Relaxed point defects in Zn8Se7S (F-43m)

Each is one defect in a periodic cell, named by the atoms that it adds and removes. Nearby atoms may have rearranged, and its site needn't be the most stable one. Unless it was free, the lattice is the bulk crystal's, which may come from another functional.

Se in place of one S atom (S7Se57Zn64), relaxed in r2SCAN:
128
Lattice="-11.2632 0 11.2632 0 11.2632 11.2632 -11.2632 11.2632 0" pbc="T T T"
Se 0 0.001 0
Se -2.817 2.817 0.006
Se -5.631 5.633 0.001
Se -8.447 8.447 0.006
Se -2.817 0.006 2.817
Se -5.627 2.816 2.815
Se -0.007 2.817 2.816
Se -8.448 5.638 2.815
Se -2.816 5.627 2.815
Se -11.259 8.447 2.817
Se -5.638 8.449 2.815
Se -8.447 11.258 2.817
Zn -4.263 4.262 4.263
Zn -7.001 7 4.263
Zn -9.895 9.894 4.262
Zn -12.631 12.63 4.262
Se -5.631 0.002 5.631
Se -8.448 2.816 5.637
Se -2.816 2.816 5.626
Se -11.262 5.633 5.631
S -5.632 5.632 5.632
Se -0.002 5.633 5.631
Se -8.449 8.449 5.627
Se -2.816 8.449 5.637
Se -14.064 8.463 5.636
S -11.264 11.263 5.629
Se -5.632 11.262 5.631
Se -8.463 14.065 5.636
Zn -7 4.262 7
Zn -9.853 7.043 7.044
Zn -4.263 7 7.001
Zn -12.625 9.901 7
Zn -7.043 9.853 7.043
Zn -9.901 12.624 7
Zn -15.482 12.672 7.044
Zn -12.672 15.482 7.043
Se -8.447 0.006 8.446
Se -11.258 2.817 8.447
Se -5.638 2.816 8.448
Se -8.448 5.626 8.448
Se -2.815 5.637 8.448
Se -5.627 8.449 8.448
Se -0.007 8.448 8.447
Se -11.271 8.45 8.449
Se -14.077 11.256 8.449
Se -8.449 11.272 8.449
Se -2.817 11.258 8.447
Se -11.256 14.078 8.449
Se -14.066 5.637 8.462
Se -16.891 8.462 8.462
Se -5.636 14.065 8.462
Se -8.463 16.892 8.463
Zn -9.895 4.262 9.895
Zn -12.625 6.999 9.9
Zn -7.044 7.043 9.853
Zn -15.525 9.9 9.901
Zn -9.851 9.852 9.852
Zn -4.262 9.894 9.895
Zn -18.264 12.63 9.895
Zn -7 12.625 9.901
Zn -12.674 12.674 9.852
Zn -15.482 15.482 9.853
Zn -9.901 15.525 9.901
Zn -12.632 18.263 9.895
Se -8.447 2.817 11.258
S -11.264 5.63 11.264
Se -5.631 5.633 11.261
Se -14.078 8.45 11.255
Se -2.817 8.447 11.258
Se -8.449 8.45 11.271
S -16.897 11.263 11.264
Se -11.263 11.264 11.263
S -5.63 11.263 11.264
Se -14.077 14.078 11.271
Se -8.449 14.078 11.255
S -11.264 16.897 11.264
Zn -12.631 4.262 12.631
Zn -9.9 6.999 12.625
Zn -18.263 9.895 12.631
Zn -7 9.901 12.625
Zn -15.526 12.625 12.626
Zn -4.262 12.63 12.631
Zn -12.625 15.525 12.625
Zn -9.895 18.263 12.632
Zn -15.482 7.043 12.673
Zn -12.674 9.851 12.674
Zn -21.115 12.674 12.674
Zn -9.851 12.674 12.674
Zn -18.304 15.485 12.672
Zn -7.043 15.482 12.673
Zn -15.485 18.303 12.673
Zn -12.674 21.115 12.674
Se -8.462 5.636 14.065
Se -11.255 8.45 14.077
Se -5.636 8.464 14.064
Se -14.077 11.272 14.077
Se -8.449 11.256 14.077
Se -16.891 14.066 14.065
Se -11.271 14.078 14.077
Se -14.065 16.891 14.064
Zn -12.673 7.043 15.483
Zn -15.482 9.852 15.483
Zn -9.9 9.9 15.526
Zn -12.625 12.625 15.526
Zn -18.304 12.672 15.485
Zn -7.043 12.672 15.483
Zn -21.117 15.484 15.485
Zn -15.478 15.478 15.478
Zn -9.853 15.482 15.483
Zn -18.31 18.311 15.477
Zn -12.673 18.303 15.485
Zn -15.485 21.116 15.485
Se -8.462 8.462 16.89
S -11.264 11.263 16.897
Se -14.065 14.066 16.891
Se -16.897 16.895 16.896
Zn -12.631 9.895 18.264
Zn -9.895 12.63 18.264
Zn -15.485 12.672 18.304
Zn -18.314 15.477 18.313
Zn -12.672 15.485 18.304
Zn -21.117 18.304 18.304
Zn -15.478 18.312 18.311
Zn -18.304 21.116 18.304
Zn -12.674 12.674 21.115
Zn -15.485 15.484 21.117
Zn -18.304 18.304 21.117
Zn -21.115 21.114 21.115
